Relaxed crystal structures

Sn (Fd-3m), relaxed in PBE:
{"group": "Fd-3m", "origin": 2, "cell": {"a": 6.655}, "sites": [["Sn", "8a", 0.125, 0.125, 0.125]]}

CsSn2 (P-3m1), relaxed in PBE:
{"group": "P-3m1", "cell": {"a": 4.772, "c": 6.594}, "sites": [["Cs", "1a", 0, 0, 0], ["Sn", "2d", "1/3", "2/3", 0.4266]]}

CsBa2Sn6 (P-3m1), relaxed in PBE:
{"group": "P-3m1", "cell": {"a": 4.741, "c": 17.912}, "sites": [["Cs", "1a", 0, 0, 0], ["Ba", "2c", 0, 0, 0.3413], ["Sn", "2d", "1/3", "2/3", 0.1557], ["Sn", "2d", "2/3", "1/3", 0.2181], ["Sn", "2d", "1/3", "2/3", 0.4672]]}

CsIrSn4 (I4/mcm), relaxed in PBE:
{"group": "I4/mcm", "cell": {"a": 6.728, "c": 17.444}, "sites": [["Ir", "4a", 0, 0, 0.25], ["Cs", "4c", 0, 0, 0], ["Sn", "16l", 0.1601, 0.6601, 0.1777]]}

CsCoSn4 (I4/mcm), relaxed in PBE:
{"group": "I4/mcm", "cell": {"a": 6.547, "c": 17.718}, "sites": [["Co", "4a", 0, 0, 0.25], ["Cs", "4c", 0, 0, 0], ["Sn", "16l", 0.1668, 0.6668, 0.1786]]}

CsPtSn4 (I4/mcm), relaxed in PBE:
{"group": "I4/mcm", "cell": {"a": 6.723, "c": 17.755}, "sites": [["Pt", "4a", 0, 0, 0.25], ["Cs", "4c", 0, 0, 0], ["Sn", "16l", 0.1623, 0.6623, 0.1752]]}

CsOsSn4 (I4/mcm), relaxed in PBE:
{"group": "I4/mcm", "cell": {"a": 6.754, "c": 17.302}, "sites": [["Os", "4a", 0, 0, 0.25], ["Cs", "4c", 0, 0, 0], ["Sn", "16l", 0.158, 0.658, 0.1792]]}

RbIrSn4 (I4/mcm), relaxed in PBE:
{"group": "I4/mcm", "cell": {"a": 6.728, "c": 16.684}, "sites": [["Ir", "4a", 0, 0, 0.25], ["Rb", "4c", 0, 0, 0], ["Sn", "16l", 0.16, 0.66, 0.1745]]}

BaNiSn3 (I4mm), relaxed in PBE:
{"group": "I4mm", "cell": {"a": 4.868, "c": 11.056}, "sites": [["Ba", "2a", 0, 0, 0], ["Ni", "2a", 0, 0, 0.659], ["Sn", "2a", 0, 0, 0.4274], ["Sn", "4b", 0, 0.5, 0.2491]]}

CsRhSn4 (I4/mcm), relaxed in PBE:
{"group": "I4/mcm", "cell": {"a": 6.723, "c": 17.482}, "sites": [["Rh", "4a", 0, 0, 0.25], ["Cs", "4c", 0, 0, 0], ["Sn", "16l", 0.1611, 0.6611, 0.1783]]}

CsRhPbSn3 (Fmm2), relaxed in PBE:
{"group": "Fmm2", "cell": {"a": 9.675, "b": 17.507, "c": 9.489}, "sites": [["Rh", "8b", 0.25, 0.25, 0.254], ["Cs", "8d", 0.2679, 0, 0.2671], ["Pb", "8c", 0, 0.166, 0.1669], ["Sn", "8c", 0, 0.1835, 0.8373], ["Sn", "16e", 0.3404, 0.1796, 0.0059]]}
